Relaxed structures: Fm-3m Al(100) on R-3m CuGaO2(01-12)

9 cells of Al(100) on 4 of CuGaO2(01-12), with [01-1] along [4-1-3-1]; the film is strained by +0.2% and −0.8% in the plane and +0.4% along its normal. The learned potential PET-MAD placed the film on the substrate, for up to three pairs of terminations. DFT then relaxed up to 6 Å on each side of the interface, with the rest of the substrate held and the rest of the film rigid, and the same atoms of each slab alone.

The interface (Al54Cu36Ga36O72), relaxed in r2SCAN+rVV10:
198
Lattice="5.92 5.9763 0 -5.92 5.9763 0 0 0 46.08" pbc="T T F"
O -0.001 1.851 6.522
O -2.961 7.828 6.522
O -0.001 7.828 6.522
O 2.959 7.828 6.522
Cu 0.001 0.082 7.091
Ga -1.481 2.864 7.109
Ga 1.479 2.864 7.109
Cu -2.959 6.058 7.091
Cu 0.001 6.058 7.091
Cu 2.961 6.058 7.091
Ga -1.481 8.841 7.109
Ga 1.479 8.841 7.109
O -2.959 4.229 7.476
O 0.001 4.229 7.476
O 2.961 4.229 7.476
O 0.001 10.205 7.476
O -1.479 2.615 9.026
O 1.481 2.615 9.026
O -1.479 8.591 9.026
O 1.481 8.591 9.026
Ga -2.96 3.848 9.46
Ga 0 3.848 9.46
Ga 2.96 3.848 9.46
Cu -4.437 6.814 9.526
Cu -1.477 6.814 9.526
Cu 1.483 6.814 9.526
Cu 4.442 6.814 9.526
Ga 0 9.824 9.46
O -4.439 5.037 9.999
O -1.479 5.037 9.999
O 1.481 5.037 9.999
O 4.441 5.037 9.999
O -2.96 3.352 11.399
O 0 3.352 11.399
O 2.96 3.352 11.399
O 0 9.328 11.399
Cu 0 1.578 11.928
Ga -4.44 4.566 11.928
Ga -1.48 4.566 11.928
Ga 1.48 4.566 11.928
Ga 4.44 4.566 11.928
Cu -2.96 7.554 11.928
Cu 0 7.554 11.928
Cu 2.96 7.554 11.928
O -2.96 5.78 12.457
O 0 5.78 12.457
O 2.96 5.78 12.457
O 0 11.757 12.457
O -1.48 4.085 13.855
O 1.48 4.085 13.855
O -1.48 10.061 13.855
O 1.48 10.061 13.855
Cu -1.48 2.311 14.384
Cu 1.48 2.311 14.384
Ga -2.96 5.299 14.384
Ga 0 5.299 14.384
Ga 2.96 5.299 14.384
Cu -1.48 8.287 14.384
Cu 1.48 8.287 14.384
Ga 0 11.276 14.384
O -4.44 6.513 14.914
O -1.48 6.513 14.914
O 1.48 6.513 14.914
O 4.44 6.513 14.914
O -2.96 4.818 16.311
O 0 4.818 16.311
O 2.96 4.818 16.311
O 0 10.794 16.311
Cu -2.96 3.044 16.841
Cu 0 3.044 16.841
Cu 2.96 3.044 16.841
Ga -4.44 6.032 16.841
Ga -1.48 6.032 16.841
Ga 1.48 6.032 16.841
Ga 4.44 6.032 16.841
Cu 0 9.021 16.841
O 0 1.27 17.37
O -2.96 7.247 17.37
O 0 7.246 17.37
O 2.96 7.247 17.37
O -4.44 5.551 18.768
O -1.48 5.551 18.768
O 1.48 5.551 18.768
O 4.44 5.551 18.768
Ga 0 0.789 19.297
Cu -1.48 3.777 19.297
Cu 1.48 3.777 19.297
Ga -2.96 6.765 19.297
Ga 0 6.765 19.297
Ga 2.96 6.765 19.297
Cu -1.48 9.754 19.297
Cu 1.48 9.754 19.297
O -1.48 2.003 19.826
O 1.48 2.003 19.826
O -1.48 7.979 19.826
O 1.48 7.979 19.826
O 0 0.308 21.224
O -2.96 6.284 21.224
O 0 6.284 21.224
O 2.96 6.284 21.224
Ga -1.48 1.522 21.753
Ga 1.48 1.522 21.753
Cu -2.96 4.51 21.753
Cu 0 4.51 21.753
Cu 2.96 4.51 21.753
Ga -1.48 7.498 21.753
Ga 1.48 7.498 21.753
Cu 0 10.486 21.753
O 0.004 2.732 22.283
O -2.96 8.72 22.275
O -0.004 8.709 22.283
O 2.96 8.708 22.272
O -4.424 7.029 23.672
O -1.496 7.029 23.673
O 1.477 7.011 23.672
O 4.442 7.01 23.672
Cu -4.41 5.235 24.12
Cu -1.509 5.235 24.12
Cu 1.458 5.23 24.12
Cu 4.462 5.23 24.122
Ga 0.016 2.22 24.227
Ga -0.016 8.197 24.228
Ga 2.96 8.199 24.193
Ga -2.959 8.316 24.191
O -1.475 3.469 24.68
O 1.476 9.446 24.68
O 1.452 3.51 24.751
O -1.452 9.485 24.753
O 0.005 1.782 26.147
O -2.961 7.835 26.06
O -0.004 7.761 26.148
O 2.961 7.794 26.152
Cu -2.96 6.004 26.257
Ga -1.484 3.021 26.567
Ga 1.486 8.998 26.567
Ga 1.454 3.055 26.694
Ga -1.455 9.028 26.699
O -2.958 4.304 27.043
O 2.958 4.141 27.311
O -0.115 4.084 27.36
O 0.116 10.059 27.36
Cu -5.262 6.486 27.673
Cu -0.655 6.487 27.672
Cu 2.958 6.721 27.87
Al -2.959 5.441 28.658
Al -0.488 4.332 29.129
Al 2.959 4.449 29.106
Al 0.491 10.308 29.13
Al 1.344 2.051 29.442
Al -1.345 8.027 29.44
Al 1.082 6.553 29.466
Al 4.838 6.553 29.465
Al 2.961 8.58 29.499
Al -0.916 2.52 31.315
Al 1.09 4.431 31.287
Al -2.959 4.512 31.32
Al 0.917 8.497 31.315
Al -1.089 10.407 31.285
Al -4.947 6.353 31.413
Al -0.972 6.355 31.414
Al 2.961 6.473 31.411
Al -2.96 8.365 31.467
Al 2.961 8.464 33.243
Al 0.981 2.466 33.293
Al -0.975 4.431 33.276
Al 2.961 4.446 33.282
Al -2.959 6.419 33.325
Al 0.98 6.441 33.284
Al 4.941 6.44 33.284
Al -0.98 8.442 33.293
Al 0.977 10.407 33.276
Al -0.986 2.455 35.283
Al -2.959 4.447 35.283
Al 0.987 4.447 35.283
Al -4.933 6.44 35.283
Al -0.986 6.44 35.283
Al 2.961 6.44 35.283
Al -2.959 8.432 35.283
Al 0.987 8.432 35.283
Al -0.986 10.424 35.283
Al 0.987 2.454 37.301
Al -0.986 4.447 37.301
Al 2.961 4.447 37.301
Al -2.959 6.439 37.301
Al 0.987 6.439 37.301
Al 4.934 6.439 37.301
Al -0.986 8.431 37.301
Al 2.961 8.431 37.301
Al 0.987 10.423 37.301
Al -0.985 2.454 39.335
Al -2.958 4.446 39.335
Al 0.988 4.446 39.335
Al -4.931 6.438 39.335
Al -0.985 6.438 39.335
Al 2.962 6.438 39.335
Al -2.958 8.43 39.335
Al 0.988 8.43 39.335
Al -0.985 10.422 39.335

The strained slab of Fm-3m Al(100) alone (Al54), relaxed in r2SCAN+rVV10:
54
Lattice="5.92 5.9763 0 -5.92 5.9763 0 0 0 24" pbc="T T F"
Al 0.988 2.504 7.118
Al -0.985 4.496 7.118
Al 2.961 4.496 7.118
Al -2.958 6.488 7.118
Al 0.988 6.488 7.118
Al 4.935 6.488 7.118
Al -0.985 8.48 7.118
Al 2.962 8.48 7.118
Al 0.988 10.472 7.118
Al -0.985 2.504 9.072
Al -2.959 4.496 9.072
Al 0.988 4.496 9.072
Al -4.932 6.488 9.072
Al -0.985 6.488 9.072
Al 2.962 6.488 9.072
Al -2.958 8.48 9.072
Al 0.988 8.48 9.072
Al -0.985 10.473 9.072
Al 0.988 2.504 10.984
Al -0.985 4.496 10.984
Al 2.961 4.496 10.984
Al -2.959 6.489 10.984
Al 0.988 6.489 10.984
Al 4.935 6.489 10.984
Al -0.985 8.481 10.984
Al 2.961 8.481 10.984
Al 0.988 10.473 10.984
Al -0.986 2.504 13.012
Al -2.959 4.497 13.012
Al 0.988 4.497 13.012
Al -4.932 6.489 13.012
Al -0.986 6.489 13.012
Al 2.961 6.489 13.012
Al -2.959 8.481 13.012
Al 0.988 8.481 13.012
Al -0.986 10.473 13.012
Al 0.988 2.503 15.03
Al -0.986 4.496 15.03
Al 2.961 4.496 15.03
Al -2.959 6.488 15.03
Al 0.988 6.488 15.03
Al 4.934 6.488 15.03
Al -0.986 8.48 15.03
Al 2.961 8.48 15.03
Al 0.988 10.472 15.03
Al -0.985 2.502 17.064
Al -2.958 4.495 17.064
Al 0.989 4.495 17.064
Al -4.931 6.487 17.064
Al -0.985 6.487 17.064
Al 2.962 6.487 17.064
Al -2.958 8.479 17.064
Al 0.989 8.479 17.064
Al -0.985 10.471 17.064
